Relaxed surfaces of MoO3 (R-3)

Miller indices refer to the conventional cell with roughly a = 10.7 Å, c = 13.1 Å. A slab's termination, or an adsorbate's site, needn't be the most stable one. Unless it was free, the lattice is the bulk crystal's, which may come from another functional.

A (10-11) slab (16 Mo and 48 O atoms), relaxed in r2SCAN:
64
Lattice="7.565 0 0 -0.0001 7.565 0 0 0 29.7933" pbc="T T F"
O 1.898 5.592 6.855
O 5.656 5.745 6.853
Mo 1.812 5.447 8.512
Mo 5.591 5.897 8.51
O 5.733 0.138 8.72
O 1.952 3.643 8.732
O 1.944 0.026 8.794
O 5.726 3.754 8.8
O 0.043 5.654 8.823
O 3.827 5.691 8.845
O 0.016 1.887 8.917
O 3.798 1.892 8.934
Mo 1.756 1.715 9.275
Mo 5.542 2.063 9.276
O 1.924 5.583 10.867
O 5.729 5.777 10.868
O 1.836 1.747 10.981
O 5.64 2.022 10.98
Mo 2.066 5.458 12.574
Mo 5.851 5.891 12.577
O 2.058 3.709 12.846
O 0.003 5.516 12.845
O 3.785 5.831 12.824
O 5.841 0.073 12.86
O 5.488 3.848 12.949
O 3.783 1.696 12.98
O 0 2.087 13.001
O 1.706 7.499 12.965
Mo 2.028 1.648 13.244
Mo 5.808 2.136 13.244
O 1.891 5.562 14.841
O 5.65 5.772 14.841
O 1.915 1.793 14.952
O 5.674 2.003 14.952
Mo 1.757 5.429 16.549
Mo 5.537 5.917 16.55
O 5.858 0.066 16.829
O 2.077 3.717 16.844
O -0.001 5.478 16.793
O 3.782 5.869 16.813
O 7.562 2.049 16.948
O 5.507 3.856 16.948
O 1.724 7.492 16.933
O 3.78 1.734 16.969
Mo 1.714 1.674 17.217
Mo 5.499 2.107 17.219
O 1.925 5.543 18.813
O 5.729 5.818 18.813
O 1.836 1.788 18.926
O 5.641 1.982 18.926
Mo 2.023 5.503 20.518
Mo 5.808 5.85 20.518
O 3.738 1.875 20.949
O 3.767 5.673 20.859
O 7.549 5.679 20.877
O 7.522 1.911 20.97
O 1.839 3.811 20.993
O 5.62 7.54 20.999
O 5.613 3.922 21.061
O 1.832 7.427 21.073
Mo 1.974 1.668 21.283
Mo 5.753 2.118 21.281
O 1.908 1.82 22.941
O 5.666 1.973 22.939

A (11-23) slab (32 Mo and 96 O atoms), relaxed in r2SCAN with the first 58 atoms held:
128
Lattice="7.565 0 0 -0.0001 16.9158 0 0 0 28.5309" pbc="T T F"
O 1.697 9.896 11.556
O 5.931 9.987 11.6
O 7.523 14.664 11.634
O 2.104 1.9 11.786
O 5.435 1.978 11.831
Mo 2.11 5.594 11.762
Mo 1.614 14.123 11.846
O 3.741 14.069 11.913
Mo 5.44 14.483 12.042
O 0.036 5.999 12.105
Mo 5.849 5.993 12.074
O 2.093 16.147 12.325
O 5.37 16.193 12.419
O 2.195 7.489 12.729
O 5.471 7.535 12.823
O 7.529 0.767 13.042
Mo 1.715 0.773 13.074
Mo 2.125 9.199 13.106
O 3.823 9.613 13.234
O 2.13 4.788 13.316
Mo 5.95 9.559 13.302
Mo 5.454 1.172 13.386
O 5.461 4.867 13.362
O 0.041 9.019 13.514
O 1.633 13.695 13.548
O 5.867 13.786 13.592
O 3.74 0.986 13.716
O 1.679 11.053 14.056
O 5.976 11.134 14.068
O 1.589 2.399 14.463
O 5.885 2.48 14.474
O 3.824 12.547 14.815
O 1.697 16.662 14.939
O 7.523 4.514 15.017
O 5.931 16.754 14.983
Mo 2.11 12.361 15.145
Mo 1.614 3.974 15.229
O 2.104 8.666 15.169
O 5.435 8.745 15.214
O 3.741 3.92 15.296
Mo 5.44 4.334 15.425
O 0.036 12.765 15.489
Mo 5.849 12.759 15.457
O 2.093 5.998 15.708
O 5.37 6.044 15.802
O 2.195 14.255 16.112
O 5.471 14.301 16.206
O 7.529 7.534 16.426
Mo 1.715 7.54 16.457
Mo 2.125 15.965 16.489
O 3.823 16.379 16.618
O 2.13 11.555 16.7
O 5.461 11.633 16.745
Mo 5.95 16.326 16.685
Mo 5.454 7.938 16.769
O 1.633 3.545 16.931
O 0.041 15.785 16.897
O 5.867 3.637 16.975
O 1.502 15.301 7.036
O 2.376 6.872 7.364
O 4.795 7.133 7.653
O 4.026 15.894 7.773
O 7.496 7.968 7.932
O 7.022 16.321 7.975
O 1.673 3.375 8.124
O 5.855 3.25 8.217
O 2.016 12.188 8.383
Mo 2.258 15.931 8.386
O 5.455 12.338 8.519
Mo 1.645 7.769 8.565
Mo 5.798 7.947 8.719
O 2.305 9.456 8.753
Mo 5.555 16.234 8.806
O 1.975 0.754 8.895
O 5.261 9.613 8.896
O 5.289 0.861 9.566
Mo 1.966 2.615 9.58
O 0.008 10.913 9.627
Mo 1.766 11.134 9.656
O 3.703 2.81 9.782
O 2.057 14.902 9.794
Mo 5.88 2.872 9.851
Mo 5.46 11.435 9.935
O 5.58 14.962 10.007
O 0.02 2.292 10.058
O 1.688 6.922 10.096
O 5.863 7.095 10.245
O 3.701 11.231 10.287
O 1.644 4.287 10.657
O 5.915 4.449 10.652
O 1.566 12.537 11.059
O 5.916 12.64 11.151
O 3.808 5.783 11.42
O 3.757 7.75 17.111
O 1.648 0.893 17.38
O 5.999 0.995 17.472
O 1.649 9.083 17.878
O 5.921 9.246 17.874
O 3.864 2.302 18.243
O 1.701 6.438 18.286
O 5.877 6.611 18.435
O 7.545 11.241 18.473
O 1.985 15.486 18.523
Mo 2.104 2.098 18.596
Mo 1.685 10.661 18.68
O 3.861 10.722 18.748
O 5.507 15.547 18.737
Mo 5.798 2.398 18.875
O 7.556 2.619 18.904
Mo 5.598 10.918 18.951
O 2.276 12.672 18.965
O 2.303 3.92 19.635
O 5.59 12.779 19.636
Mo 2.009 14.214 19.725
O 5.26 4.077 19.778
Mo 1.767 5.585 19.812
O 2.109 1.195 20.012
Mo 5.919 5.764 19.966
O 5.548 1.345 20.148
Mo 5.306 14.517 20.145
O 1.709 10.283 20.314
O 5.891 10.158 20.407
O 0.069 5.564 20.599
O 0.542 14.128 20.556
O 3.539 14.555 20.758
O 2.77 6.399 20.878
O 5.188 6.661 21.166
O 6.063 15.148 21.495
